Relaxed crystal structures

Rb2Zn3S4 (Ibam), relaxed in r2SCAN+rVV10:
{"group": "Ibam", "cell": {"a": 5.7, "b": 11.029, "c": 13.402}, "sites": [["Rb", "8j", 0.2325, 0.3793, 0], ["Zn", "4a", 0, 0, 0.25], ["Zn", "8g", 0, 0.2754, 0.25], ["S", "16k", 0.2228, 0.1321, 0.1501]]}

Er2ZnS4 (Pnma), relaxed in r2SCAN+rVV10:
{"group": "Pnma", "cell": {"a": 13.303, "b": 7.757, "c": 6.253}, "sites": [["Er", "4a", 0, 0, 0], ["Er", "4c", 0.2343, 0.25, 0.4949], ["Zn", "4c", 0.4081, 0.25, 0.9108], ["S", "4c", 0.0706, 0.25, 0.7435], ["S", "4c", 0.4101, 0.25, 0.2739], ["S", "8d", 0.1686, 0.5125, 0.2435]]}

Na2Zn2Se3 (C2/c), relaxed in r2SCAN+rVV10:
{"group": "C2/c", "cell": {"a": 15.148, "b": 13.618, "c": 6.951, "beta": 116.97}, "sites": [["Na", "4e", 0, 0.0679, 0.25], ["Na", "4e", 0, 0.7814, 0.25], ["Na", "8f", 0.1085, 0.4154, 0.6424], ["Zn", "8f", 0.1849, 0.2335, 0.2621], ["Zn", "8f", 0.2153, 0.0778, 0.7982], ["Se", "8f", 0.1099, 0.3816, 0.0598], ["Se", "8f", 0.1342, 0.2169, 0.5523], ["Se", "8f", 0.1518, 0.0742, 0.0714]]}

Na2Zn2S3 (P21/c), relaxed in r2SCAN+rVV10:
{"group": "P2_1/c", "cell": {"a": 6.852, "b": 7.076, "c": 6.856, "beta": 117.97}, "sites": [["Na", "4e", 0.1468, 0.1678, 0.4032], ["Zn", "4e", 0.3428, 0.6171, 0.569], ["S", "2a", 0, 0, 0], ["S", "4e", 0.3642, 0.5941, 0.2345]]}

Na2Zn2S3 (C2/c), relaxed in r2SCAN+rVV10:
{"group": "C2/c", "cell": {"a": 14.524, "b": 13.021, "c": 6.62, "beta": 116.6}, "sites": [["Na", "4e", 0, 0.0694, 0.25], ["Na", "4e", 0, 0.7815, 0.25], ["Na", "8f", 0.1029, 0.4142, 0.6274], ["Zn", "8f", 0.1835, 0.2332, 0.2594], ["Zn", "8f", 0.2142, 0.0761, 0.7984], ["S", "8f", 0.1129, 0.3817, 0.0586], ["S", "8f", 0.1371, 0.2159, 0.5553], ["S", "8f", 0.1518, 0.0744, 0.0724]]}

ZnAl2Se2S2 (C2), relaxed in r2SCAN+rVV10:
{"group": "C2", "cell": {"a": 7.586, "b": 10.555, "c": 5.409, "beta": 134.27}, "sites": [["Zn", "2a", 0, 0, 0], ["Al", "2a", 0, 0.5, 0], ["Al", "2b", 0, 0.7403, 0.5], ["Se", "4c", 0.2323, 0.3631, 0.4908], ["S", "4c", 0.2403, 0.6251, 0.994]]}

Zn3Al2S6 (R3), relaxed in r2SCAN+rVV10:
{"group": "R3", "cell": {"a": 6.516, "c": 18.292}, "sites": [["Zn", "9b", 0.0045, 0.3167, 0], ["Al", "3a", 0, 0, 0.1651], ["Al", "3a", 0, 0, 0.5014], ["S", "3a", 0, 0, 0.2898], ["S", "3a", 0, 0, 0.6264], ["S", "3a", 0, 0, 0.9493], ["S", "9b", 0.0098, 0.335, 0.1275]]}

K2Zn3S4 (Ibam), relaxed in r2SCAN+rVV10:
{"group": "Ibam", "cell": {"a": 5.648, "b": 10.806, "c": 13.109}, "sites": [["K", "8j", 0.2345, 0.3781, 0], ["Zn", "4a", 0, 0, 0.25], ["Zn", "8g", 0, 0.2766, 0.25], ["S", "16k", 0.2244, 0.1314, 0.1456]]}
